Relaxed crystal structures

W3MnCo4B4 (Pm), relaxed in r2SCAN:
{"group": "Pm", "cell": {"a": 5.641, "b": 3.225, "c": 6.52, "beta": 90.11}, "sites": [["Mn", "1a", 0.021, 0, 0.18], ["W", "1a", 0.5176, 0, 0.3301], ["W", "1b", 0.9671, 0.5, 0.8324], ["W", "1b", 0.4678, 0.5, 0.6793], ["Co", "1a", 0.1384, 0, 0.5622], ["Co", "1a", 0.6369, 0, 0.9503], ["Co", "1b", 0.853, 0.5, 0.4411], ["Co", "1b", 0.3426, 0.5, 0.0657], ["B", "1a", 0.7693, 0, 0.6261], ["B", "1a", 0.2657, 0, 0.879], ["B", "1b", 0.2179, 0.5, 0.3761], ["B", "1b", 0.7287, 0.5, 0.1331]]}

MnCoB (Pnma), relaxed in PBEsol:
{"group": "Pnma", "cell": {"a": 5.341, "b": 3.189, "c": 6.173}, "sites": [["Mn", "4c", 0.0251, 0.25, 0.1725], ["Co", "4c", 0.1506, 0.25, 0.5601], ["B", "4c", 0.7718, 0.25, 0.6282]]}

Mn2Co4B3 (Pmma), relaxed in r2SCAN:
{"group": "Pmma", "cell": {"a": 9.924, "b": 2.874, "c": 5.778}, "sites": [["Co", "2e", 0.25, 0, 0.1495], ["Mn", "4i", 0.0469, 0, 0.771], ["Co", "2f", 0.25, 0.5, 0.8085], ["Co", "4j", 0.1234, 0.5, 0.4253], ["B", "2e", 0.25, 0, 0.553], ["B", "4j", 0.0889, 0.5, 0.0567]]}

MoMn2Co3B3 (Pmma), relaxed in r2SCAN:
{"group": "Pmma", "cell": {"a": 9.996, "b": 2.979, "c": 5.896}, "sites": [["Mo", "2e", 0.25, 0, 0.1461], ["Mn", "4i", 0.0467, 0, 0.7734], ["Co", "2f", 0.25, 0.5, 0.7992], ["Co", "4j", 0.1219, 0.5, 0.432], ["B", "2e", 0.25, 0, 0.5487], ["B", "4j", 0.0845, 0.5, 0.0543]]}

VMn2Co3B3 (Pmma), relaxed in r2SCAN:
{"group": "Pmma", "cell": {"a": 9.945, "b": 2.916, "c": 5.796}, "sites": [["V", "2e", 0.25, 0, 0.1499], ["Mn", "4i", 0.0463, 0, 0.7757], ["Co", "2f", 0.25, 0.5, 0.8066], ["Co", "4j", 0.1231, 0.5, 0.4284], ["B", "2e", 0.25, 0, 0.5527], ["B", "4j", 0.086, 0.5, 0.0556]]}

NbMn2Co3B3 (Pmma), relaxed in r2SCAN:
{"group": "Pmma", "cell": {"a": 10.107, "b": 3.008, "c": 5.914}, "sites": [["Nb", "2e", 0.25, 0, 0.1523], ["Mn", "4i", 0.0463, 0, 0.7748], ["Co", "2f", 0.25, 0.5, 0.8018], ["Co", "4j", 0.1219, 0.5, 0.4364], ["B", "2e", 0.25, 0, 0.5601], ["B", "4j", 0.0811, 0.5, 0.0525]]}

CrMn2Co3B3 (Pmma), relaxed in r2SCAN:
{"group": "Pmma", "cell": {"a": 9.964, "b": 2.887, "c": 5.782}, "sites": [["Cr", "2e", 0.25, 0, 0.1504], ["Mn", "4i", 0.0463, 0, 0.7725], ["Co", "2f", 0.25, 0.5, 0.8057], ["Co", "4j", 0.1229, 0.5, 0.4286], ["B", "2e", 0.25, 0, 0.5494], ["B", "4j", 0.0878, 0.5, 0.0554]]}

VCrMn4Co6B6 (Pmm2), relaxed in r2SCAN:
{"group": "Pmm2", "cell": {"a": 9.948, "b": 2.903, "c": 5.786}, "sites": [["V", "1a", 0, 0, 0.1489], ["Cr", "1c", 0.5, 0, 0.8503], ["Mn", "2e", 0.2039, 0, 0.7756], ["Mn", "2e", 0.2964, 0, 0.2272], ["Co", "1b", 0, 0.5, 0.806], ["Co", "1d", 0.5, 0.5, 0.1944], ["Co", "2f", 0.1262, 0.5, 0.428], ["Co", "2f", 0.3723, 0.5, 0.5716], ["B", "1a", 0, 0, 0.5525], ["B", "1c", 0.5, 0, 0.4511], ["B", "2f", 0.1648, 0.5, 0.0554], ["B", "2f", 0.3384, 0.5, 0.9445]]}

VCrMn4Co6B6 (Pm), relaxed in r2SCAN:
{"group": "Pm", "cell": {"a": 9.971, "b": 2.911, "c": 5.766, "beta": 90.2}, "sites": [["V", "1a", 0.0456, 0, 0.7705], ["Cr", "1a", 0.9533, 0, 0.2302], ["Mn", "1a", 0.4543, 0, 0.7693], ["Mn", "1a", 0.5469, 0, 0.2295], ["Mn", "1a", 0.2496, 0, 0.1497], ["Mn", "1a", 0.7506, 0, 0.8481], ["Co", "1b", 0.2493, 0.5, 0.8046], ["Co", "1b", 0.7498, 0.5, 0.1955], ["Co", "1b", 0.1219, 0.5, 0.4323], ["Co", "1b", 0.3773, 0.5, 0.4261], ["Co", "1b", 0.6234, 0.5, 0.573], ["Co", "1b", 0.8785, 0.5, 0.5727], ["B", "1a", 0.2523, 0, 0.5513], ["B", "1a", 0.7488, 0, 0.4452], ["B", "1b", 0.084, 0.5, 0.0589], ["B", "1b", 0.413, 0.5, 0.0527], ["B", "1b", 0.587, 0.5, 0.946], ["B", "1b", 0.9135, 0.5, 0.9528]]}

VCrMn4Co6B6 (Amm2), relaxed in r2SCAN:
{"group": "Amm2", "cell": {"a": 5.812, "b": 9.958, "c": 5.798}, "sites": [["V", "2a", 0, 0, 0.5901], ["Cr", "2b", 0.5, 0, 0.5913], ["Mn", "4d", 0, 0.2952, 0.7028], ["Mn", "4e", 0.5, 0.2968, 0.705], ["Co", "4c", 0.2479, 0, 0.2532], ["Co", "8f", 0.2493, 0.125, 0.875], ["B", "2a", 0, 0, 0.0015], ["B", "2b", 0.5, 0, -0.0051], ["B", "8f", 0.2532, 0.1676, 0.5015]]}
